Relaxed structures: Fm-3m MgS(100) on I-42d MgSiAs2(001)

5 cells of MgS(100) on 2 of MgSiAs2(001), with [031] along [110]; the film is strained by +1.9% and +1.9% in the plane and −0.9% along its normal. The learned potential PET-MAD placed the film on the substrate, for up to three pairs of terminations. DFT then relaxed up to 6 Å on each side of the interface, with the rest of the substrate held and the rest of the film rigid, and the same atoms of each slab alone.

The interface (36 As, 53 Mg, 35 S and 18 Si atoms), relaxed in r2SCAN+rVV10:
142
Lattice="5.9008 5.9008 0 -5.9008 5.9008 0 0 0 56" pbc="T T F"
As 1.147 3.676 7.335
As 1.147 9.577 7.335
Mg -5.557 5.646 8.754
Mg 0.344 5.646 8.754
Si 2.47 3.303 9.032
Si 2.47 9.204 9.032
As -1.699 4.504 10.097
As 4.202 4.504 10.097
As -4.203 7.345 10.193
As 1.698 7.345 10.193
Mg -0.064 2.935 11.447
Mg -0.064 8.835 11.447
Si -2.931 5.905 11.564
Si 2.97 5.905 11.564
As -4.453 4.613 12.821
As 1.448 4.613 12.821
As -1.476 7.176 12.879
As 4.425 7.176 12.879
Si 0 0 14.18
Mg -2.95 2.95 14.18
Mg 2.95 2.95 14.18
Si 0 5.901 14.18
As 1.262 1.475 15.514
As -1.262 4.426 15.514
As 1.262 7.376 15.514
As -1.262 10.326 15.514
Si 0 2.95 16.848
Mg -2.95 5.901 16.848
Mg 2.95 5.901 16.848
Si 0 8.851 16.848
As -1.475 1.688 18.181
As 1.475 4.213 18.181
As -1.475 7.589 18.181
As 1.475 10.114 18.181
Mg 0 0 19.515
Si -2.95 2.95 19.515
Si 2.95 2.95 19.515
Mg 0 5.901 19.515
As -1.688 4.426 20.849
As 4.213 4.426 20.849
As -4.213 7.376 20.849
As 1.688 7.376 20.849
Mg 0 2.95 22.183
Si -2.95 5.901 22.183
Si 2.95 5.901 22.183
Mg 0 8.851 22.183
As -4.426 4.638 23.516
As 1.475 4.638 23.516
As -1.475 7.163 23.516
As 4.426 7.163 23.516
Si 0 0 24.85
Mg -2.95 2.95 24.85
Mg 2.95 2.95 24.85
Si 0 5.901 24.85
As 1.361 1.4 26.131
As -1.203 4.358 26.186
As 4.497 4.554 26.196
As 1.176 7.466 26.224
Si 0.208 2.945 27.438
Mg -2.938 5.786 27.529
Si -0.187 8.934 27.536
Mg 2.941 6.141 27.663
As 1.711 4.149 28.768
As -1.531 7.503 28.892
As 1.377 10.095 28.855
As -1.105 1.708 28.972
Mg -0.26 5.452 29.755
Si 2.306 8.22 29.902
Si -3.183 8.51 30.28
As -1.643 3.404 30.645
Mg -5.728 5.952 30.551
As 4.022 4.349 31.253
S -0.08 0.702 33.058
Mg -3.743 7.863 33.064
S -1.238 8.974 33.121
Mg -1.359 3.111 33.223
S 0.915 4.353 33.218
S -2.554 5.528 33.177
Mg 3.081 5.679 33.25
S 2.085 7.915 33.273
Mg -0.198 6.616 33.355
Mg 1.094 10.223 33.412
Mg -2.568 5.553 35.745
S -3.749 7.905 35.747
Mg -0.181 0.815 35.761
S -1.388 3.136 35.781
Mg 0.956 4.324 35.754
S 3.355 5.532 35.761
S -0.244 6.753 35.827
Mg 2.149 7.898 35.8
Mg -1.435 9.106 35.805
S 0.956 10.269 35.854
S -0.214 0.817 38.36
Mg -1.394 3.177 38.36
S 0.966 4.357 38.36
S -2.575 5.537 38.36
Mg 3.326 5.537 38.36
Mg -0.214 6.718 38.36
Mg -3.755 7.898 38.36
S 2.146 7.898 38.36
S -1.394 9.078 38.36
Mg 0.966 10.258 38.36
Mg -0.214 0.817 40.928
S -1.394 3.177 40.928
Mg 0.966 4.357 40.928
Mg -2.575 5.537 40.928
S 3.326 5.537 40.928
S -0.214 6.718 40.928
S -3.755 7.898 40.928
Mg 2.146 7.898 40.928
Mg -1.394 9.078 40.928
S 0.966 10.258 40.928
S -0.214 0.817 43.496
Mg -1.394 3.177 43.496
S 0.966 4.357 43.496
S -2.575 5.537 43.496
Mg 3.326 5.537 43.496
Mg -0.214 6.718 43.496
Mg -3.755 7.898 43.496
S 2.146 7.898 43.496
S -1.394 9.078 43.496
Mg 0.966 10.258 43.496
S -1.396 3.175 46.035
S 3.325 5.535 46.035
S -0.216 6.716 46.035
S -3.756 7.896 46.035
S 0.964 10.256 46.035
Mg -0.213 0.818 46.108
Mg 0.967 4.359 46.108
Mg -2.574 5.539 46.108
Mg 2.147 7.899 46.108
Mg -1.393 9.079 46.108
Mg -1.398 3.181 48.52
Mg 3.323 5.541 48.52
Mg -0.218 6.721 48.52
Mg -3.759 7.901 48.52
Mg 0.962 10.261 48.52
S -0.216 0.816 48.697
S 0.964 4.356 48.697
S -2.576 5.536 48.697
S 2.144 7.897 48.697
S -1.396 9.077 48.697

The strained slab of Fm-3m MgS(100) alone (35 Mg and 35 S atoms), relaxed in r2SCAN+rVV10:
70
Lattice="5.9008 5.9008 0 -5.9008 5.9008 0 0 0 28.8" pbc="T T F"
S -0.226 0.831 6.618
S 0.954 4.371 6.618
S -2.587 5.551 6.618
S 2.134 7.912 6.618
S -1.406 9.092 6.618
Mg -1.407 3.193 6.799
Mg 3.313 5.553 6.799
Mg -0.227 6.733 6.799
Mg -3.768 7.913 6.799
Mg 0.953 10.274 6.799
Mg -0.225 0.832 9.219
Mg 0.955 4.372 9.219
Mg -2.585 5.552 9.219
Mg 2.135 7.912 9.219
Mg -1.405 9.093 9.219
S -1.405 3.191 9.282
S 3.316 5.552 9.282
S -0.225 6.732 9.282
S -3.765 7.912 9.282
S 0.955 10.272 9.282
S -0.223 0.832 11.832
Mg -1.403 3.193 11.832
S 0.957 4.373 11.832
S -2.583 5.553 11.832
Mg 3.318 5.553 11.832
Mg -0.223 6.733 11.832
Mg -3.763 7.913 11.832
S 2.137 7.913 11.832
S -1.403 9.094 11.832
Mg 0.957 10.274 11.832
Mg -0.223 0.832 14.4
S -1.403 3.193 14.4
Mg 0.957 4.373 14.4
Mg -2.583 5.553 14.4
S 3.318 5.553 14.4
S -0.223 6.733 14.4
S -3.763 7.913 14.4
Mg 2.137 7.913 14.4
Mg -1.403 9.094 14.4
S 0.957 10.274 14.4
S -0.223 0.832 16.968
Mg -1.403 3.193 16.968
S 0.957 4.373 16.968
S -2.583 5.553 16.968
Mg 3.318 5.553 16.968
Mg -0.223 6.733 16.968
Mg -3.763 7.913 16.968
S 2.137 7.913 16.968
S -1.403 9.094 16.968
Mg 0.957 10.274 16.968
S -1.404 3.191 19.507
S 3.316 5.551 19.507
S -0.224 6.731 19.507
S -3.765 7.911 19.507
S 0.956 10.272 19.507
Mg -0.222 0.834 19.58
Mg 0.958 4.374 19.58
Mg -2.582 5.554 19.58
Mg 2.139 7.915 19.58
Mg -1.402 9.095 19.58
Mg -1.407 3.196 21.992
Mg 3.314 5.556 21.992
Mg -0.227 6.737 21.992
Mg -3.767 7.917 21.992
Mg 0.954 10.277 21.992
S -0.225 0.831 22.169
S 0.955 4.372 22.169
S -2.585 5.552 22.169
S 2.136 7.912 22.169
S -1.405 9.092 22.169
